Relaxed surfaces of Y2Ga (Pnma)

Miller indices refer to the conventional cell with roughly a = 6.6 Å, b = 5.0 Å, c = 9.4 Å. A slab's termination, or an adsorbate's site, needn't be the most stable one. Unless it was free, the lattice is the bulk crystal's, which may come from another functional.

A (010) slab (12 Ga and 24 Y atoms, net moment 11 μB), relaxed in r2SCAN+rVV10:
36
Lattice="6.8546 0 0 0 9.4363 0 0 0 27.2701" pbc="T T F"
Y 2.371 0.851 7.393
Y 5.799 3.867 7.393
Y 3.099 6.487 7.73
Y 6.526 7.668 7.73
Ga 5.337 0.967 7.773
Ga 1.91 3.751 7.773
Y 0.314 1.748 10.018
Y 3.741 2.971 10.018
Ga 4.901 5.813 9.968
Ga 1.474 8.341 9.968
Y 0.99 5.348 10.088
Y 4.417 8.807 10.088
Ga 5.354 1.12 12.435
Ga 1.927 3.598 12.435
Y 3.176 6.458 12.406
Y 6.603 7.697 12.406
Y 2.357 0.662 12.477
Y 5.785 4.056 12.477
Y 1.07 5.38 14.793
Ga 4.928 5.838 14.835
Ga 1.501 8.316 14.835
Y 4.497 8.775 14.793
Y 0.251 1.74 14.865
Y 3.678 2.978 14.865
Y 2.437 0.63 17.183
Y 5.865 4.089 17.183
Ga 5.381 1.095 17.302
Ga 1.953 3.623 17.302
Y 3.114 6.466 17.252
Y 6.541 7.689 17.252
Y 0.328 1.769 19.54
Y 3.755 2.949 19.54
Ga 4.945 5.685 19.497
Ga 1.517 8.469 19.497
Y 1.056 5.569 19.877
Y 4.483 8.585 19.877

A (210) slab (16 Ga and 32 Y atoms, net moment 9.6 μB), relaxed in r2SCAN+rVV10:
48
Lattice="9.4363 0 0 0 11.7765 0 0 0 24.6992" pbc="T T F"
Ga 3.5 1.895 7.708
Ga 1.218 7.784 7.708
Y 1.844 4.845 7.771
Y 2.874 10.734 7.771
Y 0.514 1.479 8.119
Y 4.204 7.367 8.119
Y 5.365 4.187 8.402
Y 8.789 10.075 8.402
Y 6.286 0.964 8.58
Y 7.869 6.852 8.58
Ga 8.376 3.876 8.882
Ga 5.779 9.764 8.882
Y 2.831 2.665 10.409
Y 1.887 8.553 10.409
Ga 3.589 5.655 10.516
Ga 1.129 11.544 10.516
Y 0.657 5.335 10.868
Y 4.061 11.223 10.868
Y 8.65 2.039 11.347
Ga 5.643 2.099 11.327
Y 5.504 7.927 11.347
Ga 8.511 7.987 11.327
Y 6.588 4.915 11.398
Y 7.566 10.804 11.398
Y 1.87 0.973 13.302
Y 2.848 6.861 13.302
Ga 0.925 3.789 13.372
Y 3.932 3.849 13.352
Y 0.786 9.737 13.352
Ga 3.793 9.678 13.372
Y 5.376 0.553 13.832
Y 8.779 6.442 13.832
Ga 8.307 0.233 14.183
Ga 5.847 6.121 14.183
Y 7.549 3.223 14.29
Y 6.605 9.112 14.29
Ga 3.658 2.012 15.817
Ga 1.061 7.901 15.817
Y 1.568 4.925 16.119
Y 3.151 10.813 16.119
Y 0.647 1.701 16.297
Y 4.071 7.59 16.297
Y 5.232 4.409 16.58
Y 8.923 10.298 16.58
Y 6.562 1.043 16.928
Y 7.592 6.931 16.928
Ga 8.219 3.993 16.992
Ga 5.936 9.881 16.992

A (110) slab (12 Ga and 24 Y atoms, net moment 4 μB), relaxed in r2SCAN+rVV10:
36
Lattice="8.3612 0 0 0 9.4363 0 0 0 26.7624" pbc="T T F"
Y 5.012 1.55 7.781
Y 6.31 5.484 8.266
Ga 6.082 8.424 8.675
Ga 2.318 1.141 8.792
Y 2.891 4.063 8.834
Y 3.366 7.778 9.251
Y 7.983 2.634 9.462
Ga 0.549 5.633 10.009
Y 0.253 8.655 10.009
Ga 5.277 3.679 10.558
Y 5.385 0.707 10.987
Y 6.007 6.624 11.369
Y 2.267 1.836 11.625
Y 2.86 5.446 11.962
Ga 3.37 8.347 12.355
Ga 7.907 1.067 12.501
Y 8.001 4.078 12.525
Y 0.543 7.773 13.242
Y 5.009 3.055 13.521
Y 5.912 8.797 14.238
Ga 6.006 5.785 14.261
Ga 2.181 3.629 14.407
Y 2.691 0.728 14.8
Y 3.284 6.554 15.138
Y 7.905 1.906 15.393
Y 0.167 5.425 15.776
Ga 0.275 8.397 16.204
Ga 5.003 0.915 16.753
Y 5.298 3.936 16.754
Y 5.93 7.352 17.3
Y 2.186 3.059 17.511
Y 2.66 8.781 17.928
Ga 3.233 5.859 17.97
Ga 7.831 3.706 18.088
Y 7.603 0.766 18.497
Y 0.539 6.268 18.982
